Relaxed structures: F-43m ZnSe(110) on Fm-3m K2Se(110)

2 cells of ZnSe(110) on 1 of K2Se(110), with [001] along [1-10]; the film is strained by −4.3% and −4.3% in the plane and +3.5% along its normal. The learned potential PET-MAD placed the film on the substrate, for up to three pairs of terminations. DFT then relaxed up to 6 Å on each side of the interface, with the rest of the substrate held and the rest of the film rigid, and the same atoms of each slab alone.

The interface (14 K, 27 Se and 20 Zn atoms), relaxed in r2SCAN+rVV10:
61
Lattice="5.3996 0 0 0 7.6361 0 0 0 51.2" pbc="T T F"
K 2.695 1.771 6.842
K 2.695 5.866 6.838
Se 5.392 7.634 6.98
Se 2.693 3.818 9.436
K 5.395 1.921 9.552
K 5.396 5.715 9.556
Se 0 0 12.203
K 2.7 1.909 12.203
K 2.7 5.727 12.203
K 0 1.909 14.903
Se 2.7 3.818 14.903
K 0 5.727 14.903
Se 0 0 17.603
K 2.7 1.909 17.603
K 2.7 5.727 17.603
K 5.362 1.997 20.227
Se 2.687 3.829 20.264
K 0.029 5.766 20.325
K 2.563 1.589 22.727
Se 5.208 0.057 22.924
K 2.9 5.308 23.163
Zn 0.309 0.774 25.243
Se 1.707 2.849 25.399
Se 1.942 6.699 25.681
Zn 0.684 4.811 26.18
Se 4.544 0.953 27.485
Zn 2.951 2.729 27.504
Se 4.35 4.713 27.747
Zn 3.063 6.753 27.774
Zn 0.284 0.956 29.654
Se 1.784 2.812 29.661
Zn 0.334 4.701 29.731
Se 1.706 6.666 29.745
Se 4.448 0.922 31.758
Zn 3.016 2.832 31.758
Se 4.448 4.74 31.758
Zn 3.016 6.649 31.758
Zn 0.316 0.922 33.824
Se 1.748 2.832 33.825
Zn 0.316 4.74 33.824
Se 1.748 6.649 33.825
Se 4.448 0.922 35.891
Zn 3.016 2.832 35.891
Se 4.448 4.74 35.891
Zn 3.016 6.649 35.891
Zn 0.316 0.922 37.957
Se 1.748 2.832 37.957
Zn 0.316 4.74 37.957
Se 1.748 6.649 37.957
Zn 3.037 2.836 39.983
Zn 3.037 6.654 39.983
Se 4.476 0.926 40.05
Se 4.476 4.744 40.05
Se 1.739 2.838 42.03
Se 1.739 6.657 42.03
Zn 0.288 0.929 42.198
Zn 0.288 4.748 42.198
Zn 3.43 2.838 43.676
Zn 3.43 6.656 43.676
Se 4.599 0.929 44.362
Se 4.599 4.747 44.362

The strained slab of F-43m ZnSe(110) alone (20 Se and 20 Zn atoms), relaxed in r2SCAN+rVV10:
40
Lattice="5.3996 0 0 0 7.6361 0 0 0 33.6" pbc="T T F"
Se 1.902 2.838 7.295
Se 1.902 6.656 7.296
Zn 0.734 0.928 7.981
Zn 0.734 4.747 7.98
Zn 2.99 2.839 9.46
Zn 2.99 6.656 9.46
Se 4.441 0.93 9.627
Se 4.442 4.747 9.627
Se 1.777 2.836 11.608
Se 1.777 6.653 11.608
Zn 0.339 0.927 11.674
Zn 0.339 4.745 11.674
Se 4.448 0.922 13.701
Zn 3.016 2.832 13.701
Se 4.448 4.74 13.701
Zn 3.016 6.649 13.701
Zn 0.316 0.922 15.768
Se 1.748 2.832 15.768
Zn 0.316 4.74 15.768
Se 1.748 6.649 15.768
Se 4.448 0.922 17.834
Zn 3.016 2.832 17.834
Se 4.448 4.74 17.834
Zn 3.016 6.649 17.834
Zn 0.316 0.922 19.9
Se 1.748 2.832 19.901
Zn 0.316 4.74 19.9
Se 1.748 6.649 19.901
Zn 3.037 2.836 21.927
Zn 3.037 6.654 21.927
Se 4.476 0.926 21.994
Se 4.476 4.744 21.994
Se 1.739 2.838 23.974
Se 1.739 6.657 23.974
Zn 0.288 0.929 24.141
Zn 0.288 4.748 24.141
Zn 3.43 2.838 25.62
Zn 3.43 6.656 25.62
Se 4.599 0.929 26.305
Se 4.599 4.747 26.305
